Relaxed structures: P6/mmm LaGa2(0001) on I41/amd YVO4(100)

6 cells of LaGa2(0001) on 2 of YVO4(100), with [1-100] along [010]; the film is strained by −2.2% and −4.2% in the plane and +3.2% along its normal. The learned potential PET-MAD placed the film on the substrate, for up to three pairs of terminations. DFT then relaxed up to 6 Å on each side of the interface, with the rest of the substrate held and the rest of the film rigid, and the same atoms of each slab alone.

The interface (36 Ga, 18 La, 96 O, 24 V and 24 Y atoms), relaxed in r2SCAN+rVV10:
198
Lattice="0 7.1039 0 -12.5675 0 0 0 0 46.08" pbc="T T F"
O -6.686 0.001 6.683
O -0.403 0.001 6.683
O -7.448 3.547 6.682
O -1.164 3.547 6.682
O -8.986 1.297 7.817
O -2.703 1.297 7.817
O -11.431 2.249 7.815
O -5.147 2.249 7.815
O -11.432 4.851 7.81
O -5.148 4.851 7.81
O -8.983 5.801 7.814
O -2.7 5.801 7.814
V -6.292 3.55 7.868
V -0.008 3.55 7.868
V -7.842 7.101 7.87
V -1.558 7.101 7.87
Y -9.385 3.549 8.007
Y -3.102 3.549 8.007
Y -11.033 7.101 8.007
Y -4.75 7.101 8.007
O -7.35 3.552 9.246
O -1.067 3.552 9.246
O -6.783 7.098 9.247
O -0.499 7.098 9.247
O -9.89 3.553 10.184
O -3.606 3.553 10.184
O -10.529 7.1 10.185
O -4.245 7.1 10.185
V -9.428 0 11.496
V -3.144 0 11.496
O -8.339 1.308 11.498
O -2.055 1.308 11.498
O -12.079 2.243 11.499
O -5.795 2.243 11.499
V -10.992 3.552 11.495
Y -7.84 3.552 11.47
V -4.708 3.552 11.495
Y -1.556 3.552 11.47
O -12.083 4.859 11.5
O -5.799 4.859 11.5
O -8.339 5.795 11.504
O -2.055 5.795 11.504
Y -6.295 7.103 11.472
Y -0.011 7.103 11.472
O -10.52 0 12.8
O -4.236 0 12.8
O -9.902 3.552 12.8
O -3.618 3.552 12.8
O -6.76 0 13.725
O -0.477 0 13.725
O -7.378 3.552 13.725
O -1.094 3.552 13.725
Y -10.996 0 15.039
V -7.855 0 15.039
Y -4.713 0 15.039
V -1.571 0 15.039
O -8.949 1.313 15.039
O -2.665 1.313 15.039
O -11.473 2.239 15.039
O -5.189 2.239 15.039
Y -9.426 3.552 15.039
V -6.284 3.552 15.039
Y -3.142 3.552 15.039
V 0 3.552 15.039
O -11.473 4.865 15.039
O -5.189 4.865 15.039
O -8.949 5.79 15.039
O -2.665 5.79 15.039
O -6.76 0 16.352
O -0.477 0 16.352
O -7.378 3.552 16.352
O -1.094 3.552 16.352
O -10.52 0 17.277
O -4.236 0 17.277
O -9.902 3.552 17.277
O -3.618 3.552 17.277
V -9.426 0 18.591
Y -6.284 0 18.591
V -3.142 0 18.591
Y 0 0 18.591
O -8.331 1.313 18.591
O -2.048 1.313 18.591
O -12.091 2.239 18.591
O -5.807 2.239 18.591
V -10.996 3.552 18.591
Y -7.855 3.552 18.591
V -4.713 3.552 18.591
Y -1.571 3.552 18.591
O -12.091 4.865 18.591
O -5.807 4.865 18.591
O -8.331 5.79 18.591
O -2.048 5.79 18.591
O -10.52 0 19.904
O -4.236 0 19.904
O -9.902 3.552 19.904
O -3.618 3.552 19.904
O -6.76 0 20.829
O -0.477 0 20.829
O -7.378 3.552 20.829
O -1.094 3.552 20.829
V -7.873 0.009 22.118
Y -4.708 0.008 22.123
O -8.96 1.322 22.14
O -2.675 1.308 22.141
O -11.46 2.231 22.141
O -5.18 2.245 22.142
V -12.548 3.543 22.117
Y -3.148 3.545 22.122
Y -9.431 3.56 22.123
V -6.265 3.561 22.118
O -11.463 4.86 22.141
O -5.178 4.874 22.139
O -8.958 5.796 22.142
O -2.678 5.783 22.141
Y -10.991 7.097 22.122
V -1.59 7.095 22.117
O -6.8 0.038 23.47
O -1.057 3.516 23.465
O -7.338 3.59 23.47
O -0.514 7.068 23.465
O -4.241 0.041 24.404
O -3.62 3.517 24.402
O -9.897 3.592 24.404
O -10.518 7.067 24.401
Y -12.465 0.032 25.546
Y -1.673 3.586 25.546
Y -7.959 3.521 25.553
Y -6.18 7.074 25.553
V -3.127 0.081 25.753
V -4.724 3.485 25.758
V -11.01 3.631 25.754
V -9.414 7.035 25.756
O -1.822 1.318 25.927
O -6.03 2.242 25.926
O -12.315 4.868 25.927
O -8.107 5.793 25.925
O -8.551 1.4 26.144
O -11.863 2.152 26.099
O -5.586 4.954 26.146
O -2.272 5.707 26.096
O -4.279 0.348 27.134
O -3.565 3.208 27.133
O -9.857 3.899 27.134
O -10.57 6.758 27.132
La -10.213 1.778 28.342
La -3.921 5.331 28.343
La -5.804 1.827 28.465
La -2.034 1.752 28.468
La -12.098 5.301 28.468
La -8.329 5.378 28.464
Ga -12.31 2.943 30.467
Ga -1.823 6.495 30.466
Ga -8.109 0.606 30.588
Ga -8.116 2.985 30.566
Ga -6.024 4.158 30.588
Ga -6.017 6.537 30.567
Ga -12.313 0.573 30.756
Ga -3.913 0.572 30.823
Ga -3.928 2.977 30.759
Ga -10.22 4.124 30.825
Ga -1.819 4.125 30.759
Ga -10.205 6.528 30.759
La -10.205 1.773 32.938
La -6.033 1.784 32.946
La -8.101 5.336 32.946
La -3.928 5.325 32.938
La -1.821 1.766 32.95
La -12.312 5.318 32.951
Ga -12.303 0.584 35.218
Ga -8.114 0.584 35.218
Ga -3.925 0.584 35.218
Ga -12.303 2.966 35.219
Ga -8.114 2.966 35.219
Ga -3.925 2.966 35.219
Ga -10.209 4.136 35.218
Ga -6.02 4.136 35.218
Ga -1.831 4.136 35.218
Ga -10.209 6.518 35.219
Ga -6.019 6.518 35.219
Ga -1.83 6.518 35.219
La -10.201 1.773 37.449
La -6.012 1.773 37.449
La -1.823 1.773 37.449
La -12.296 5.325 37.449
La -8.107 5.325 37.449
La -3.918 5.325 37.449
Ga -12.302 0.572 39.512
Ga -8.113 0.572 39.512
Ga -3.923 0.572 39.512
Ga -12.301 2.957 39.51
Ga -8.112 2.957 39.51
Ga -3.923 2.957 39.51
Ga -10.207 4.124 39.512
Ga -6.018 4.124 39.512
Ga -1.829 4.124 39.512
Ga -10.207 6.509 39.51
Ga -6.018 6.509 39.51
Ga -1.828 6.509 39.51

The strained slab of P6/mmm LaGa2(0001) alone (36 Ga and 18 La atoms), relaxed in r2SCAN+rVV10:
54
Lattice="0 7.1039 0 -12.5675 0 0 0 0 24" pbc="T T F"
La -10.21 1.794 6.428
La -6.02 1.795 6.428
La -1.833 1.795 6.428
La -12.303 5.346 6.428
La -8.117 5.347 6.428
La -3.927 5.346 6.428
Ga -12.305 2.978 8.389
Ga -8.115 2.978 8.388
Ga -3.926 2.979 8.391
Ga -10.21 6.531 8.39
Ga -6.021 6.53 8.389
Ga -1.831 6.53 8.388
Ga -12.305 0.597 8.765
Ga -8.115 0.598 8.765
Ga -3.926 0.597 8.763
Ga -10.21 4.149 8.763
Ga -6.021 4.149 8.765
Ga -1.831 4.149 8.765
La -10.209 1.779 10.892
La -6.019 1.779 10.892
La -1.831 1.779 10.892
La -12.303 5.331 10.892
La -8.114 5.331 10.892
La -3.925 5.331 10.892
Ga -12.306 0.588 13.18
Ga -8.117 0.588 13.18
Ga -3.928 0.588 13.18
Ga -12.306 2.97 13.181
Ga -8.117 2.97 13.181
Ga -3.927 2.97 13.181
Ga -10.211 4.14 13.18
Ga -6.022 4.14 13.18
Ga -1.833 4.14 13.18
Ga -10.211 6.522 13.181
Ga -6.022 6.522 13.181
Ga -1.833 6.522 13.181
La -10.204 1.777 15.411
La -6.015 1.777 15.411
La -1.826 1.777 15.411
La -12.298 5.329 15.411
La -8.109 5.329 15.411
La -3.92 5.329 15.411
Ga -12.304 0.576 17.473
Ga -8.115 0.576 17.473
Ga -3.926 0.576 17.473
Ga -12.304 2.961 17.471
Ga -8.114 2.961 17.471
Ga -3.925 2.961 17.471
Ga -10.21 4.128 17.473
Ga -6.02 4.128 17.473
Ga -1.831 4.128 17.473
Ga -10.209 6.513 17.471
Ga -6.02 6.513 17.471
Ga -1.831 6.513 17.471

The interface (36 Ga, 18 La, 96 O, 24 V and 24 Y atoms), relaxed in r2SCAN+rVV10:
198
Lattice="0 7.1039 0 -12.5675 0 0 0 0 48" pbc="T T F"
O -6.686 0.001 7.32
O -0.403 0.001 7.32
O -7.448 3.547 7.319
O -1.164 3.547 7.319
O -11.432 4.851 8.448
O -5.148 4.851 8.448
O -8.986 1.297 8.454
O -2.703 1.297 8.454
O -11.431 2.249 8.453
O -5.147 2.249 8.453
V -6.292 3.55 8.505
V -0.008 3.55 8.505
O -8.983 5.801 8.451
O -2.7 5.801 8.451
V -7.842 7.101 8.508
V -1.558 7.101 8.508
Y -9.385 3.549 8.644
Y -3.102 3.549 8.644
Y -11.033 7.101 8.644
Y -4.75 7.101 8.644
O -7.35 3.552 9.883
O -1.067 3.552 9.883
O -6.783 7.098 9.884
O -0.499 7.098 9.884
O -9.89 3.553 10.821
O -3.606 3.553 10.821
O -10.529 7.1 10.822
O -4.245 7.1 10.822
V -9.428 0 12.133
V -3.144 0 12.133
O -8.339 1.308 12.136
O -2.055 1.308 12.136
O -12.079 2.243 12.136
O -5.795 2.243 12.136
V -10.992 3.552 12.132
Y -7.84 3.552 12.107
V -4.708 3.552 12.132
Y -1.556 3.552 12.107
O -12.083 4.859 12.137
O -5.799 4.859 12.137
O -8.339 5.795 12.141
O -2.055 5.795 12.141
Y -6.295 7.103 12.109
Y -0.011 7.103 12.109
O -10.52 0 13.437
O -4.236 0 13.437
O -9.902 3.552 13.437
O -3.618 3.552 13.437
O -6.76 0 14.362
O -0.477 0 14.362
O -7.378 3.552 14.362
O -1.094 3.552 14.362
Y -10.996 0 15.676
V -7.855 0 15.676
Y -4.713 0 15.676
V -1.571 0 15.676
O -8.949 1.313 15.676
O -2.665 1.313 15.676
O -11.473 2.239 15.676
O -5.189 2.239 15.676
Y -9.426 3.552 15.676
V -6.284 3.552 15.676
Y -3.142 3.552 15.676
V 0 3.552 15.676
O -11.473 4.865 15.676
O -5.189 4.865 15.676
O -8.949 5.79 15.676
O -2.665 5.79 15.676
O -6.76 0 16.989
O -0.477 0 16.989
O -7.378 3.552 16.989
O -1.094 3.552 16.989
O -10.52 0 17.914
O -4.236 0 17.914
O -9.902 3.552 17.914
O -3.618 3.552 17.914
V -9.426 0 19.228
Y -6.284 0 19.228
V -3.142 0 19.228
Y 0 0 19.228
O -8.331 1.313 19.228
O -2.048 1.313 19.228
O -12.091 2.239 19.228
O -5.807 2.239 19.228
V -10.996 3.552 19.228
Y -7.855 3.552 19.228
V -4.713 3.552 19.228
Y -1.571 3.552 19.228
O -12.091 4.865 19.228
O -5.807 4.865 19.228
O -8.331 5.79 19.228
O -2.048 5.79 19.228
O -10.52 0 20.541
O -4.236 0 20.541
O -9.902 3.552 20.541
O -3.618 3.552 20.541
O -6.76 0 21.466
O -0.477 0 21.466
O -7.378 3.552 21.466
O -1.094 3.552 21.466
Y -10.995 0.003 22.761
V -1.567 0.005 22.778
O -8.944 1.308 22.785
O -2.658 1.314 22.774
O -11.478 2.246 22.785
O -5.197 2.239 22.775
V -6.287 3.549 22.778
Y -9.427 3.551 22.761
Y -3.143 3.555 22.761
V -0.003 3.557 22.778
O -11.48 4.866 22.774
O -5.195 4.859 22.784
O -8.941 5.791 22.775
O -2.66 5.798 22.785
V -7.851 7.101 22.778
Y -4.711 7.103 22.761
O -0.471 0.016 24.098
O -7.383 3.539 24.098
O -1.1 3.568 24.098
O -6.755 7.091 24.098
O -4.234 0.031 25.004
O -3.62 3.526 25.004
O -9.903 3.584 25.005
O -10.518 7.078 25.004
Y -12.564 0.009 26.299
V -9.414 0.027 26.301
O -8.272 1.307 26.276
O -12.148 2.252 26.277
V -11.007 3.531 26.303
Y -7.856 3.55 26.299
V -4.724 3.579 26.301
Y -1.573 3.56 26.299
O -5.865 4.859 26.276
O -1.989 5.804 26.276
Y -6.281 7.102 26.299
V -3.13 7.083 26.301
O -2.061 1.317 26.413
O -5.793 2.242 26.415
O -12.076 4.869 26.415
O -8.345 5.794 26.414
O -10.542 0.169 27.591
O -9.877 3.39 27.593
O -3.594 3.72 27.591
O -4.259 6.942 27.592
Ga -10.226 0.531 29.528
Ga -10.187 3.029 29.53
Ga -3.902 4.083 29.529
Ga -3.942 6.582 29.529
Ga -1.792 0.605 29.79
Ga -6.053 2.957 29.794
Ga -12.336 4.157 29.794
Ga -8.075 6.508 29.79
Ga -6.068 0.609 29.912
Ga -1.777 2.952 29.911
Ga -8.061 4.161 29.91
Ga -12.352 6.504 29.913
La -12.212 1.784 31.795
La -8.203 1.778 31.791
La -3.922 1.78 31.78
La -10.206 5.333 31.78
La -5.927 5.33 31.794
La -1.918 5.336 31.794
Ga -10.207 0.589 34.121
Ga -6.018 0.589 34.121
Ga -1.829 0.589 34.121
Ga -10.207 2.972 34.122
Ga -6.018 2.972 34.122
Ga -1.829 2.972 34.122
Ga -12.302 4.141 34.121
Ga -8.113 4.141 34.121
Ga -3.924 4.141 34.121
Ga -12.302 6.524 34.122
Ga -8.113 6.524 34.122
Ga -3.923 6.524 34.122
La -12.293 1.781 36.357
La -8.104 1.781 36.357
La -3.915 1.781 36.357
La -10.199 5.333 36.357
La -6.01 5.333 36.357
La -1.821 5.333 36.357
Ga -10.204 0.587 38.701
Ga -6.015 0.587 38.701
Ga -1.826 0.587 38.701
Ga -10.204 2.971 38.736
Ga -6.015 2.971 38.736
Ga -1.826 2.971 38.736
Ga -12.299 4.139 38.701
Ga -8.109 4.139 38.701
Ga -3.92 4.139 38.701
Ga -12.299 6.523 38.736
Ga -8.11 6.523 38.736
Ga -3.921 6.523 38.736
La -12.301 1.784 40.751
La -8.112 1.784 40.751
La -3.922 1.784 40.751
La -10.206 5.336 40.751
La -6.017 5.336 40.751
La -1.828 5.336 40.751

The strained slab of P6/mmm LaGa2(0001) alone (36 Ga and 18 La atoms), relaxed in r2SCAN+rVV10:
54
Lattice="0 7.1039 0 -12.5675 0 0 0 0 24" pbc="T T F"
Ga -10.208 0.591 6.47
Ga -6.019 0.591 6.47
Ga -1.83 0.591 6.47
Ga -10.208 2.978 6.469
Ga -6.019 2.978 6.469
Ga -1.83 2.978 6.469
Ga -12.303 4.143 6.469
Ga -8.114 4.143 6.469
Ga -3.925 4.143 6.469
Ga -12.303 6.53 6.469
Ga -8.114 6.53 6.469
Ga -3.925 6.53 6.47
La -12.302 1.785 8.506
La -8.113 1.785 8.506
La -3.924 1.785 8.506
La -10.208 5.336 8.506
La -6.019 5.337 8.506
La -1.829 5.337 8.506
Ga -10.21 0.594 10.839
Ga -6.021 0.594 10.839
Ga -1.832 0.594 10.839
Ga -10.21 2.976 10.84
Ga -6.021 2.976 10.84
Ga -1.831 2.976 10.84
Ga -12.305 4.146 10.839
Ga -8.115 4.146 10.839
Ga -3.926 4.146 10.839
Ga -12.304 6.528 10.84
Ga -8.115 6.528 10.84
Ga -3.926 6.528 10.84
La -12.296 1.785 13.075
La -8.107 1.785 13.075
La -3.918 1.785 13.075
La -10.201 5.337 13.075
La -6.012 5.337 13.075
La -1.823 5.337 13.075
Ga -10.207 0.592 15.419
Ga -6.017 0.592 15.419
Ga -1.828 0.592 15.419
Ga -12.301 4.143 15.419
Ga -8.112 4.143 15.419
Ga -3.923 4.143 15.419
Ga -10.207 2.975 15.454
Ga -6.018 2.975 15.454
Ga -1.828 2.975 15.454
Ga -12.301 6.527 15.454
Ga -8.112 6.527 15.454
Ga -3.923 6.527 15.454
La -12.303 1.788 17.469
La -8.114 1.788 17.469
La -3.925 1.788 17.469
La -10.209 5.34 17.469
La -6.02 5.34 17.469
La -1.83 5.34 17.469
